Relaxed point defects in Li2BeSi2Te2Se4 (Fdd2)

Each is one defect in a periodic cell, named by the atoms that it adds and removes. Nearby atoms may have rearranged, and its site needn't be the most stable one. Unless it was free, the lattice is the bulk crystal's, which may come from another functional.

One interstitial Se atom (Be6Li12Se25Si12Te12, charge -1, atomic moments summing to 0.6 μB), loosely relaxed in r2SCAN:
67
Lattice="0 0 -10.0993 0 12.6199 -5.0496 12.6853 0 -5.0496" pbc="T T T"
Li 10.8 10.599 -17.903
Se 7.156 12.555 -17.182
Se 10.785 8.207 -16.732
Se 3.993 11.646 -15.973
Si 12.632 8.314 -15.397
Be 8.567 12.607 -15.441
Li 8.71 8.427 -15.221
Li 12.385 4.315 -15.076
Te 8.432 2.131 -14.286
Te 12.669 10.584 -14.268
Se 0.347 10.806 -14.278
Se 12.439 1.912 -14.198
Se 8.267 6.163 -14.133
Se 8.656 10.763 -14.13
Se 4.412 6.311 -14.023
Te 4.49 10.06 -13.619
Be 6.369 6.195 -12.951
Si 10.556 1.998 -12.901
Si 10.561 10.644 -12.85
Si 2.114 10.709 -12.825
Te 10.551 4.341 -11.912
Te 10.661 8.29 -11.915
Li 5.178 1.436 -11.773
Li 7.304 10.671 -11.844
Se 6.09 4.317 -11.691
Te 2.065 4.387 -11.678
Se 6.722 8.048 -11.693
Te 2.077 8.437 -11.712
Se 10.545 0.243 -11.475
Se 2.24 12.534 -11.512
Se 10.564 12.41 -11.439
Si 12.655 4.507 -10.481
Si 4.258 4.473 -10.367
Si 8.614 8.13 -10.376
Li 8.203 4.184 -10.248
Li 4.656 8.418 -10.241
Te 12.635 2.26 -9.38
Te 4.198 2.228 -9.185
Te 8.409 10.239 -9.187
Se 4.454 10.776 -9.238
Se 8.246 1.857 -9.134
Se 4.138 6.247 -8.991
Se 12.569 6.222 -9.03
Se 8.734 6.319 -9.033
Se 0.267 6.544 -8.991
Be 10.628 6.304 -7.911
Be 2.206 6.404 -7.878
Si 6.373 1.992 -7.834
Li 1.759 2.113 -7.612
Li 10.319 2.054 -7.599
Li 2.418 10.562 -7.631
Si 5.617 10.926 -7.241
Te 6.436 4.277 -6.768
Se 1.897 4.501 -6.676
Te 6.333 8.538 -6.75
Se 10.453 4.449 -6.614
Se 2.412 8.209 -6.528
Se 6.085 0.267 -6.429
Be 12.52 0.091 -5.365
Be 4.14 0.081 -5.29
Si 8.557 4.361 -5.343
Li 4.042 4.19 -5.208
Si 4.316 8.122 -5.24
Li 0.263 8.425 -5.171
Se 3.973 1.933 -3.964
Si 1.985 2.208 -2.867
Se 1.449 0.336 -1.802

One interstitial Te atom (Be6Li12Se24Si12Te13, charge -2), loosely relaxed in r2SCAN:
67
Lattice="0 0 -10.0993 0 12.6199 -5.0496 12.6853 0 -5.0496" pbc="T T T"
Li 10.774 10.429 -17.828
Se 10.718 8.166 -16.669
Se 6.543 12.361 -16.597
Se 10.454 12.605 -16.65
Be 8.527 12.408 -15.55
Li 12.478 4.27 -15.423
Si 12.541 8.298 -15.294
Li 8.628 8.198 -15.089
Si 8.611 4.693 -14.978
Te 4.107 10.721 -14.3
Se 12.449 1.899 -14.185
Se 8.673 10.601 -14.156
Te 12.557 10.586 -14.244
Se 0.178 10.767 -14.169
Te 8.458 2.275 -14.125
Se 3.756 6.941 -13.796
Se 9.257 6.298 -13.507
Si 10.592 1.862 -12.839
Si 10.5 10.722 -12.781
Si 2.029 10.764 -12.84
Be 7.177 6.237 -12.707
Li 6.537 10.535 -12.73
Li 5.898 2.112 -12.416
Te 2.233 4.018 -11.732
Se 6.701 8.157 -11.689
Te 1.96 8.508 -11.636
Te 10.61 4.021 -11.514
Te 10.71 8.573 -11.476
Se 2.249 12.558 -11.503
Se 6.401 4.46 -11.436
Se 10.613 12.537 -11.447
Be 4.223 12.616 -10.452
Li 4.556 8.343 -10.31
Si 8.493 8.33 -10.287
Te 4.136 2.023 -9.764
Li 8.271 4.093 -9.798
Si 5.067 4.392 -9.589
Se 8.261 1.57 -9.257
Te 12.658 1.982 -9.28
Se 3.785 6.202 -9.277
Te 8.357 10.57 -9.168
Se 4.419 10.691 -9.233
Se 0.119 6.462 -8.96
Se 8.65 6.532 -8.951
Se 12.507 6.093 -8.92
Si 6.201 1.613 -8.218
Li 1.968 2.138 -7.772
Be 2.073 6.329 -7.82
Be 10.564 6.285 -7.813
Li 2.309 10.582 -7.832
Si 6.22 10.576 -7.82
Li 10.199 2.092 -7.638
Te 6.33 3.988 -7.466
Se 2.208 8.319 -6.749
Se 10.22 4.455 -6.567
Te 6.195 8.325 -6.637
Se 6.161 0.127 -6.503
Se 1.967 4.466 -6.51
Be 12.6 0.018 -5.356
Si 3.984 8.423 -5.305
Si 0.074 4.288 -5.212
Li 0.472 8.331 -4.886
Te 6.173 5.52 -4.666
Li 3.558 4.404 -4.373
Se 3.981 1.786 -4.049
Si 2.048 1.874 -2.789
Se 1.787 0.032 -1.493

One interstitial Te atom (Be6Li12Se24Si12Te13, charge -1, atomic moments summing to 0.6 μB), relaxed in r2SCAN:
67
Lattice="0 0 -10.0993 0 12.6199 -5.0496 12.6853 0 -5.0496" pbc="T T T"
Li 10.795 10.473 -17.762
Se 10.749 8.161 -16.681
Se 6.53 12.402 -16.586
Be 8.501 12.46 -15.526
Li 12.528 4.257 -15.438
Si 12.588 8.272 -15.333
Li 8.641 8.228 -15.142
Si 8.665 4.597 -15.033
Te 6.3 5.698 -14.717
Te 12.571 10.575 -14.293
Te 4.116 10.677 -14.304
Se 12.424 1.9 -14.203
Se 8.668 10.612 -14.177
Se 0.168 10.759 -14.166
Te 8.432 2.235 -14.148
Se 3.791 6.826 -13.945
Se 9.181 6.247 -13.523
Si 2.029 10.745 -12.855
Si 10.583 1.89 -12.846
Si 10.512 10.685 -12.822
Li 6.551 10.523 -12.731
Be 7.165 6.193 -12.516
Li 5.861 2.11 -12.411
Te 2.265 4.036 -11.744
Te 2.029 8.488 -11.664
Se 10.431 0.045 -11.568
Se 6.709 8.155 -11.631
Te 10.594 4.059 -11.52
Te 10.687 8.518 -11.525
Se 2.237 12.543 -11.523
Se 10.631 12.482 -11.469
Se 6.419 4.425 -11.362
Si 8.513 8.344 -10.246
Li 4.592 8.361 -10.201
Li 8.325 4.105 -9.755
Te 4.129 2.029 -9.729
Si 5.041 4.395 -9.533
Te 12.657 1.979 -9.282
Se 3.755 6.203 -9.279
Se 8.23 1.609 -9.189
Te 8.394 10.604 -9.162
Se 4.418 10.723 -9.23
Se 0.089 6.446 -8.976
Se 12.524 6.097 -8.926
Se 8.654 6.542 -8.911
Si 6.171 1.631 -8.155
Li 1.928 2.121 -7.776
Be 2.036 6.322 -7.829
Be 10.588 6.293 -7.823
Li 2.297 10.61 -7.843
Si 6.231 10.643 -7.845
Li 10.223 2.048 -7.624
Te 6.252 4.012 -7.357
Se 2.175 8.329 -6.787
Te 6.195 8.387 -6.697
Se 10.269 4.434 -6.588
Se 6.143 0.106 -6.491
Se 1.934 4.453 -6.542
Be 4.202 0 -5.415
Be 12.605 0.002 -5.363
Si 3.972 8.425 -5.386
Si 0.068 4.288 -5.213
Li 0.423 8.342 -4.931
Li 3.503 4.327 -4.448
Se 3.976 1.789 -4.059
Si 2.048 1.887 -2.784
Se 1.804 0.046 -1.482

One interstitial Li atom (Be6Li13Se24Si12Te12, charge +1), loosely relaxed in r2SCAN:
67
Lattice="0 0 -10.0993 0 12.6199 -5.0496 12.6853 0 -5.0496" pbc="T T T"
Li 10.864 10.592 -17.683
Se 10.798 8.2 -16.697
Se 6.613 12.482 -16.637
Si 12.668 8.278 -15.39
Li 12.376 4.285 -15.123
Li 8.772 8.361 -15.126
Te 12.657 10.571 -14.311
Se 0.267 10.747 -14.159
Se 12.458 1.884 -14.145
Te 4.293 10.481 -14.143
Se 8.68 10.762 -14.142
Se 8.288 6.125 -13.992
Se 4.407 6.503 -14.016
Si 10.568 1.982 -12.853
Be 6.343 6.311 -12.912
Si 10.577 10.664 -12.855
Li 6.156 2.13 -12.753
Si 2.116 10.669 -12.823
Li 6.732 10.586 -12.507
Te 10.562 4.265 -11.753
Te 10.581 8.386 -11.754
Te 2.087 4.246 -11.721
Te 2.104 8.396 -11.722
Se 6.093 4.431 -11.633
Se 6.59 8.177 -11.634
Se 10.408 0.209 -11.469
Se 2.29 12.441 -11.451
Se 10.748 12.436 -11.47
Li 4.241 0.006 -10.846
Be 8.496 0.02 -10.332
Si 4.214 4.38 -10.343
Si 12.67 4.387 -10.339
Si 8.476 8.249 -10.344
Li 8.169 4.289 -10.117
Li 4.518 8.362 -10.118
Te 12.663 2.089 -9.259
Te 8.468 10.54 -9.253
Se 8.199 1.899 -9.11
Te 4.164 2.153 -9.097
Se 4.457 10.762 -9.094
Se 4.061 6.141 -8.953
Se 12.517 6.139 -8.94
Se 0.176 6.521 -8.949
Se 8.633 6.498 -8.947
Be 2.119 6.334 -7.861
Be 10.574 6.322 -7.856
Si 6.367 10.637 -7.851
Si 6.349 1.989 -7.779
Li 2.296 10.519 -7.704
Li 10.28 2.059 -7.573
Li 1.723 2.062 -7.467
Te 6.348 4.262 -6.675
Te 6.374 8.4 -6.682
Se 1.867 4.467 -6.585
Se 10.349 4.451 -6.59
Se 2.363 8.219 -6.586
Se 6.165 0.217 -6.408
Be 4.229 0.017 -5.317
Be 12.657 0.004 -5.282
Si 8.473 4.37 -5.291
Si 4.249 8.264 -5.304
Li 3.938 4.283 -5.076
Li 0.286 8.352 -5.06
Te 8.491 2.079 -4.214
Se 4.001 1.889 -4.04
Si 2.085 2.014 -2.807
Se 1.854 0.175 -1.484

One interstitial Be atom (Be7Li12Se24Si12Te12, charge +2), loosely relaxed in r2SCAN:
67
Lattice="0 0 -10.0993 0 12.6199 -5.0496 12.6853 0 -5.0496" pbc="T T T"
Li 10.858 10.582 -17.643
Se 10.797 8.189 -16.696
Se 6.31 12.519 -16.563
Si 12.672 8.262 -15.4
Li 12.359 4.259 -15.112
Li 8.79 8.383 -15.094
Te 12.625 10.568 -14.347
Te 4.281 10.57 -14.159
Se 0.264 10.705 -14.15
Se 12.493 1.849 -14.113
Se 8.65 10.806 -14.12
Se 8.306 6.123 -13.987
Se 4.403 6.61 -14.008
Si 10.567 1.964 -12.856
Be 6.359 6.342 -12.929
Si 10.574 10.693 -12.857
Li 6.162 2.145 -12.845
Si 2.094 10.653 -12.804
Li 6.744 10.582 -12.476
Te 2.088 4.197 -11.764
Te 10.588 4.239 -11.738
Se 6.088 4.42 -11.692
Te 2.125 8.369 -11.726
Te 10.56 8.42 -11.735
Se 6.575 8.185 -11.619
Se 10.256 0.191 -11.491
Se 2.286 12.434 -11.458
Se 10.896 12.472 -11.5
Be 4.23 0.011 -10.552
Si 4.21 4.338 -10.413
Be 8.378 0.074 -10.285
Si 8.451 8.303 -10.318
Li 8.162 4.339 -10.155
Li 4.52 8.282 -10.097
Te 8.444 10.616 -9.218
Se 4.432 10.726 -9.192
Se 8.182 1.949 -9.108
Te 4.177 2.077 -9.115
Se 4.065 6.036 -8.951
Se 12.516 6.11 -8.938
Se 0.167 6.511 -8.946
Se 8.63 6.53 -8.95
Be 2.109 6.301 -7.876
Be 10.571 6.317 -7.855
Si 6.281 10.663 -7.883
Li 2.297 10.504 -7.798
Si 6.362 2.002 -7.75
Li 10.291 2.067 -7.58
Li 1.696 2.065 -7.394
Te 6.324 4.283 -6.663
Te 6.369 8.451 -6.703
Se 10.342 4.448 -6.597
Se 1.893 4.466 -6.559
Se 2.372 8.227 -6.64
Se 6.185 0.213 -6.412
Be 4.236 0.007 -5.358
Si 4.249 8.312 -5.362
Si 0.01 4.347 -5.27
Si 8.47 4.372 -5.297
Be 0.081 12.58 -5.23
Li 0.299 8.311 -5.092
Li 3.933 4.355 -5.022
Te 0.022 2.029 -4.19
Te 8.517 2.065 -4.247
Se 4.034 1.908 -4.139
Si 2.178 1.98 -2.844
Se 2.145 0.13 -1.421

One interstitial Be atom (Be7Li12Se24Si12Te12, charge +1, atomic moments summing to 0.5 μB), loosely relaxed in r2SCAN:
67
Lattice="0 0 -10.0993 0 12.6199 -5.0496 12.6853 0 -5.0496" pbc="T T T"
Li 10.852 10.588 -17.647
Se 10.813 8.185 -16.718
Se 6.322 12.493 -16.572
Be 4.231 12.604 -15.573
Li 12.395 4.257 -15.192
Li 8.767 8.378 -15.156
Te 12.641 10.563 -14.326
Te 4.266 10.625 -14.174
Se 12.481 1.871 -14.134
Se 8.321 6.115 -14.052
Se 0.253 10.749 -14.128
Se 8.672 10.784 -14.134
Se 4.447 6.485 -14.04
Be 6.39 6.332 -12.955
Si 10.561 1.971 -12.867
Si 10.581 10.677 -12.85
Li 6.143 2.193 -12.754
Si 2.105 10.714 -12.797
Li 6.71 10.614 -12.521
Te 2.138 8.39 -11.787
Te 2.133 4.239 -11.722
Te 10.587 4.22 -11.712
Se 6.115 4.495 -11.667
Se 6.598 8.208 -11.664
Te 10.56 8.415 -11.715
Se 10.273 0.195 -11.494
Se 10.885 12.458 -11.49
Se 2.246 12.451 -11.384
Si 0.007 8.272 -10.374
Be 8.389 0.057 -10.295
Si 4.273 4.429 -10.301
Si 8.441 8.306 -10.316
Li 4.517 8.361 -10.177
Li 8.142 4.309 -10.123
Te 8.431 10.595 -9.178
Se 4.418 10.731 -9.16
Te 4.171 1.939 -9.138
Se 8.19 1.906 -9.102
Se 12.511 6.107 -8.951
Se 0.158 6.503 -8.996
Se 8.606 6.529 -8.952
Se 4.031 6.24 -8.945
Be 10.561 6.309 -7.879
Be 2.087 6.351 -7.877
Si 6.323 1.92 -7.786
Si 6.261 10.617 -7.84
Li 2.309 10.488 -7.742
Li 10.289 2.049 -7.584
Li 1.78 2.049 -7.486
Te 6.302 4.249 -6.758
Te 6.337 8.393 -6.672
Se 10.323 4.436 -6.627
Se 1.888 4.462 -6.593
Se 2.308 8.217 -6.586
Se 6.207 0.202 -6.345
Be 4.232 0.009 -5.336
Si 0.024 4.335 -5.272
Si 8.437 4.348 -5.342
Si 4.197 8.258 -5.3
Be 0.088 12.592 -5.241
Li 3.95 4.29 -5.09
Li 0.283 8.346 -5.034
Te 8.491 2.057 -4.236
Se 4.057 1.905 -4.101
Te 0.052 2.041 -4.132
Si 2.218 2.031 -2.788
Se 2.138 0.15 -1.425

One interstitial Si atom (Be6Li12Se24Si13Te12, charge +4), loosely relaxed in r2SCAN:
67
Lattice="0 0 -10.0993 0 12.6199 -5.0496 12.6853 0 -5.0496" pbc="T T T"
Li 10.841 10.541 -17.625
Se 10.797 8.172 -16.684
Se 6.307 12.529 -16.605
Si 4.228 12.618 -15.543
Si 12.666 8.258 -15.394
Li 12.297 4.248 -15.048
Li 8.851 8.366 -15.037
Te 12.625 10.578 -14.362
Se 12.465 1.822 -14.056
Te 4.307 10.489 -14.065
Se 0.249 10.628 -14.147
Se 8.675 10.801 -14.058
Se 8.319 6.101 -13.985
Se 4.416 6.653 -14.017
Be 6.383 6.357 -12.953
Li 6.161 2.204 -12.921
Si 10.525 1.972 -12.826
Si 2.032 10.617 -12.754
Si 10.618 10.654 -12.828
Li 7.039 10.605 -12.173
Te 2.025 4.211 -11.786
Te 10.569 4.24 -11.718
Se 6.083 4.422 -11.727
Te 2.136 8.323 -11.718
Te 10.576 8.392 -11.711
Se 6.587 8.167 -11.612
Se 10.246 0.161 -11.49
Se 2.286 12.417 -11.472
Se 10.899 12.471 -11.503
Si 4.184 4.367 -10.514
Be 4.229 12.618 -10.424
Si 12.681 4.355 -10.306
Si 8.462 8.262 -10.305
Li 8.14 4.381 -10.166
Be 8.566 0.099 -10.106
Li 4.549 8.227 -10.08
Be 12.574 12.526 -10.111
Te 8.435 10.619 -9.251
Se 4.413 10.704 -9.239
Se 8.197 2.001 -9.099
Te 4.145 2.137 -9.013
Se 4.056 5.96 -8.956
Se 12.52 6.093 -8.905
Se 0.152 6.506 -8.944
Se 8.623 6.517 -8.915
Be 2.084 6.256 -7.903
Li 2.293 10.41 -7.879
Si 6.25 10.595 -7.946
Be 10.57 6.303 -7.835
Si 6.417 2.01 -7.703
Li 10.294 2.082 -7.543
Li 1.418 2.024 -7.124
Te 6.31 4.299 -6.651
Se 2.371 8.195 -6.675
Te 6.432 8.413 -6.729
Se 10.344 4.438 -6.582
Se 1.878 4.454 -6.554
Se 6.176 0.212 -6.418
Si 4.272 8.249 -5.467
Si 8.476 4.349 -5.291
Li 0.318 8.239 -5.099
Li 3.899 4.382 -5.006
Te 8.514 2.034 -4.254
Se 4.041 1.906 -4.181
Te 0.018 1.995 -4.215
Si 2.198 2.02 -2.898
Se 2.146 0.087 -1.467

One interstitial Si atom (Be6Li12Se24Si13Te12, charge +3, atomic moments summing to 0.6 μB), relaxed in r2SCAN:
67
Lattice="0 0 -10.0993 0 12.6199 -5.0496 12.6853 0 -5.0496" pbc="T T T"
Li 10.854 10.562 -17.64
Se 10.811 8.177 -16.691
Se 6.632 12.474 -16.608
Li 12.309 4.276 -15.072
Li 8.834 8.337 -15.069
Te 12.642 10.581 -14.343
Se 12.443 1.868 -14.089
Te 4.307 10.562 -14.12
Se 0.248 10.707 -14.142
Se 8.694 10.749 -14.09
Se 8.284 6.088 -14.003
Se 4.403 6.63 -14.016
Be 6.354 6.336 -12.939
Si 10.531 1.988 -12.83
Li 6.192 2.145 -12.82
Si 10.61 10.633 -12.832
Si 2.061 10.673 -12.782
Li 7.004 10.604 -12.235
Te 2.019 4.249 -11.761
Te 10.547 4.272 -11.74
Se 6.081 4.412 -11.695
Te 2.152 8.37 -11.741
Te 10.596 8.353 -11.736
Se 6.59 8.16 -11.612
Se 10.354 0.191 -11.467
Se 10.782 12.433 -11.474
Se 2.298 12.431 -11.425
Si 4.227 0.005 -10.769
Si 4.181 4.336 -10.467
Si 0.002 8.28 -10.355
Si 12.661 4.378 -10.328
Si 8.483 8.235 -10.327
Be 8.548 0.019 -10.207
Be 12.587 12.599 -10.212
Li 8.142 4.318 -10.122
Li 4.54 8.283 -10.063
Te 12.662 2.038 -9.284
Te 8.48 10.576 -9.28
Se 8.199 1.917 -9.096
Te 4.146 2.072 -9.065
Se 4.451 10.742 -9.093
Se 4.065 5.988 -8.959
Se 0.187 6.522 -8.964
Se 12.524 6.109 -8.913
Se 8.626 6.499 -8.921
Be 2.112 6.281 -7.889
Si 6.367 10.595 -7.889
Be 10.573 6.304 -7.845
Li 2.265 10.471 -7.783
Si 6.391 1.957 -7.731
Li 10.28 2.058 -7.55
Li 1.454 2.022 -7.189
Te 6.298 4.254 -6.675
Te 6.432 8.375 -6.708
Se 10.332 4.434 -6.589
Se 1.873 4.458 -6.558
Se 2.374 8.208 -6.645
Se 6.161 0.198 -6.375
Si 4.274 8.285 -5.419
Be 4.229 -0.001 -5.295
Si 8.457 4.332 -5.302
Li 0.313 8.299 -5.062
Li 3.911 4.333 -4.999
Te 8.499 2.031 -4.238
Se 4.006 1.87 -4.031
Si 2.086 2.023 -2.837
Se 1.821 0.138 -1.465

Se in place of one Li atom (Be6Li11Se25Si12Te12, charge +1), loosely relaxed in r2SCAN:
66
Lattice="0 0 -10.0993 0 12.6199 -5.0496 12.6853 0 -5.0496" pbc="T T T"
Li 10.839 10.596 -17.673
Se 10.808 8.199 -16.699
Se 6.531 12.443 -16.497
Si 12.672 8.298 -15.392
Be 8.48 12.605 -15.413
Li 12.331 4.246 -15.116
Li 8.759 8.329 -15.13
Te 4.247 10.533 -14.286
Se 12.342 1.88 -14.18
Se 0.216 10.744 -14.181
Se 8.698 10.728 -14.167
Se 8.257 6.095 -13.97
Se 4.386 6.492 -13.988
Si 2.111 10.588 -12.953
Si 10.511 1.953 -12.89
Be 6.322 6.305 -12.889
Si 10.572 10.659 -12.858
Li 6.117 2.039 -12.648
Li 6.652 10.547 -12.633
Te 10.552 4.247 -11.776
Te 2.046 4.247 -11.74
Te 2.133 8.402 -11.709
Te 10.563 8.383 -11.743
Se 6.061 4.397 -11.585
Se 6.572 8.175 -11.621
Se 10.393 0.203 -11.47
Se 2.351 12.355 -11.465
Se 10.708 12.424 -11.474
Si 4.141 4.405 -10.362
Si 12.632 4.331 -10.339
Si 8.46 8.276 -10.327
Be 4.298 12.618 -10.286
Li 8.188 4.282 -10.087
Li 4.554 8.361 -10.071
Te 4.372 1.954 -9.326
Te 0.02 10.556 -9.194
Te 8.444 10.552 -9.203
Se 8.26 1.873 -9.093
Se 4.46 10.736 -9.058
Se 0.172 6.515 -8.983
Se 4.051 6.11 -8.916
Se 12.498 6.083 -8.922
Se 8.615 6.512 -8.939
Be 2.091 6.418 -7.897
Be 10.548 6.307 -7.843
Si 6.354 10.657 -7.773
Si 6.444 1.958 -7.738
Li 10.35 2.051 -7.565
Li 2.395 10.628 -7.52
Se 2.636 2.072 -7.368
Te 6.316 4.252 -6.688
Te 6.356 8.371 -6.678
Se 10.299 4.439 -6.573
Se 2.345 8.235 -6.576
Se 1.903 4.649 -6.481
Se 6.179 0.16 -6.42
Be 12.625 0.039 -5.319
Si 8.427 4.337 -5.268
Si 4.236 8.249 -5.29
Li 0.252 8.324 -5.056
Li 3.981 4.222 -5.009
Te 0.029 2.031 -4.228
Te 8.382 2.061 -4.173
Se 4.019 1.86 -3.97
Si 2.093 1.96 -2.748
Se 1.91 0.235 -1.32

Se in place of one Li atom (Be6Li11Se25Si12Te12, charge +3), loosely relaxed in r2SCAN:
66
Lattice="0 0 -10.0993 0 12.6199 -5.0496 12.6853 0 -5.0496" pbc="T T T"
Li 10.834 10.61 -17.683
Se 10.81 8.22 -16.71
Se 6.512 12.461 -16.541
Si 12.679 8.331 -15.419
Be 8.415 12.588 -15.372
Li 12.36 4.319 -15.145
Li 8.785 8.313 -15.111
Te 4.287 10.54 -14.331
Se 12.36 1.901 -14.156
Se 0.223 10.745 -14.2
Se 8.69 10.725 -14.141
Se 4.406 6.515 -13.979
Se 8.287 6.052 -13.947
Si 2.143 10.562 -13.013
Be 6.328 6.267 -12.876
Si 10.591 10.672 -12.869
Li 6.122 2.024 -12.772
Si 10.557 1.99 -12.746
Li 6.657 10.51 -12.608
Te 2.036 4.269 -11.766
Te 10.539 4.3 -11.717
Te 2.144 8.4 -11.736
Te 10.598 8.405 -11.724
Se 6.033 4.328 -11.593
Se 6.586 8.139 -11.63
Se 2.346 12.283 -11.468
Se 10.733 12.458 -11.503
Se 10.367 0.209 -11.398
Si 4.12 4.387 -10.363
Si 12.656 4.353 -10.326
Si 8.467 8.272 -10.344
Be 4.283 12.587 -10.238
Li 4.575 8.342 -10.066
Li 8.104 4.307 -10.045
Te 4.221 1.972 -9.172
Te 0.024 10.591 -9.221
Te 8.425 10.578 -9.246
Se 8.125 1.878 -9.093
Se 0.192 6.55 -8.998
Se 4.427 10.712 -9.04
Se 4.093 6.081 -8.904
Se 12.537 6.098 -8.911
Se 8.642 6.522 -8.942
Be 10.573 6.336 -7.85
Be 2.119 6.443 -7.926
Si 6.346 10.641 -7.787
Li 10.314 2.048 -7.666
Si 6.407 1.943 -7.629
Li 2.378 10.626 -7.494
Se 2.297 2.02 -7.367
Te 6.385 8.352 -6.706
Te 6.31 4.225 -6.585
Se 10.343 4.439 -6.628
Se 2.368 8.223 -6.578
Se 1.906 4.65 -6.522
Se 6.175 0.13 -6.342
Be 12.671 0.005 -5.344
Si 8.519 4.33 -5.276
Si 4.274 8.245 -5.32
Li 0.306 8.324 -5.045
Li 3.923 4.281 -4.948
Te 0.035 2.025 -4.282
Te 8.58 2.006 -4.259
Se 3.976 1.882 -4.05
Si 2.091 1.981 -2.769
Se 1.953 0.269 -1.318

Se in place of one Li atom (Be6Li11Se25Si12Te12, charge -1), loosely relaxed in r2SCAN:
66
Lattice="0 0 -10.0993 0 12.6199 -5.0496 12.6853 0 -5.0496" pbc="T T T"
Li 10.861 10.574 -17.757
Se 10.726 8.244 -16.642
Se 6.768 12.352 -16.607
Si 12.636 8.316 -15.374
Be 8.675 12.538 -15.4
Li 12.41 4.279 -15.17
Li 8.719 8.255 -15.014
Te 8.371 2.021 -14.172
Te 4.28 10.425 -14.19
Se 12.449 1.957 -14.113
Se 8.757 10.687 -14.115
Se 0.288 10.831 -14.137
Se 8.099 5.979 -14.001
Se 4.31 6.328 -14.022
Si 10.573 1.976 -12.868
Be 6.197 6.197 -12.829
Si 10.613 10.634 -12.779
Si 2.147 10.75 -12.802
Li 6.673 10.536 -12.603
Li 5.947 2.109 -12.407
Te 2.015 4.399 -11.878
Te 2.048 8.429 -11.768
Te 10.445 4.221 -11.675
Se 6.563 8.147 -11.67
Te 10.576 8.332 -11.695
Se 10.535 0.157 -11.519
Se 2.367 12.551 -11.518
Se 5.916 4.47 -11.356
Se 10.74 12.401 -11.382
Si 12.572 4.423 -10.294
Si 8.425 8.196 -10.336
Si 3.92 4.598 -10.186
Li 4.446 8.497 -10.225
Li 8.079 4.146 -9.948
Te 4.781 1.222 -9.719
Te 8.439 10.451 -9.208
Te 0.029 10.573 -9.156
Se 8.496 1.732 -9.033
Se 0.087 6.546 -8.957
Se 4.448 10.757 -9.02
Se 12.351 6.168 -8.878
Se 3.873 6.45 -8.917
Se 8.543 6.451 -8.927
Se 3.365 3.017 -8.621
Si 6.512 1.652 -7.9
Be 10.45 6.327 -7.779
Be 1.974 6.485 -7.752
Si 6.353 10.526 -7.773
Li 10.478 2.05 -7.468
Li 2.414 10.645 -7.47
Te 6.286 4.015 -6.875
Te 6.307 8.291 -6.594
Se 10.261 4.447 -6.517
Se 1.73 4.621 -6.511
Se 2.268 8.299 -6.453
Se 6.293 0.074 -6.292
Be 4.264 0.005 -5.318
Li 3.895 4.147 -5.262
Si 8.327 4.226 -5.315
Be 12.683 0.101 -5.248
Si 4.175 8.17 -5.197
Li 0.249 8.398 -4.897
Te 0.018 2.117 -4.176
Se 4.033 1.898 -4.011
Si 2.119 2.061 -2.752
Se 1.922 0.292 -1.357

Se in place of one Li atom (Be6Li11Se25Si12Te12, charge +2, atomic moments summing to 0.6 μB), loosely relaxed in r2SCAN:
66
Lattice="0 0 -10.0993 0 12.6199 -5.0496 12.6853 0 -5.0496" pbc="T T T"
Li 10.834 10.598 -17.673
Se 10.807 8.21 -16.701
Se 6.523 12.463 -16.517
Si 12.674 8.315 -15.401
Be 8.453 12.602 -15.395
Li 12.351 4.3 -15.13
Li 8.772 8.322 -15.115
Te 4.264 10.528 -14.307
Se 12.353 1.892 -14.178
Se 0.219 10.741 -14.185
Se 8.7 10.735 -14.15
Se 8.273 6.074 -13.954
Se 4.393 6.502 -13.988
Si 2.13 10.565 -12.984
Be 6.324 6.29 -12.886
Si 10.585 10.664 -12.855
Si 10.535 1.973 -12.801
Li 6.128 2.036 -12.719
Li 6.651 10.526 -12.627
Te 2.042 4.262 -11.755
Te 10.545 4.283 -11.749
Te 2.135 8.401 -11.718
Te 10.573 8.395 -11.727
Se 6.049 4.366 -11.592
Se 6.576 8.159 -11.621
Se 2.345 12.31 -11.461
Se 10.73 12.448 -11.485
Se 10.393 0.203 -11.426
Si 4.131 4.399 -10.366
Si 12.642 4.341 -10.33
Si 8.46 8.274 -10.328
Be 4.296 12.606 -10.263
Li 8.155 4.295 -10.078
Li 4.567 8.353 -10.055
Te 4.306 1.952 -9.266
Te 0.026 10.571 -9.199
Te 8.435 10.563 -9.217
Se 8.194 1.881 -9.095
Se 0.174 6.536 -8.984
Se 4.446 10.731 -9.047
Se 4.069 6.091 -8.906
Se 12.514 6.088 -8.914
Se 8.626 6.511 -8.938
Be 2.098 6.43 -7.91
Be 10.558 6.32 -7.842
Si 6.351 10.659 -7.775
Si 6.426 1.948 -7.685
Li 10.333 2.053 -7.617
Li 2.393 10.625 -7.503
Se 2.438 2.019 -7.393
Te 6.37 8.367 -6.693
Te 6.308 4.234 -6.642
Se 10.32 4.439 -6.594
Se 2.352 8.228 -6.578
Se 1.892 4.644 -6.513
Se 6.182 0.143 -6.382
Be 12.664 0.01 -5.335
Si 8.467 4.338 -5.272
Si 4.253 8.245 -5.309
Li 0.27 8.319 -5.052
Li 3.938 4.254 -4.991
Te 0.031 2.026 -4.254
Te 8.495 2.031 -4.227
Se 3.996 1.876 -4.017
Si 2.091 1.975 -2.759
Se 1.946 0.252 -1.321
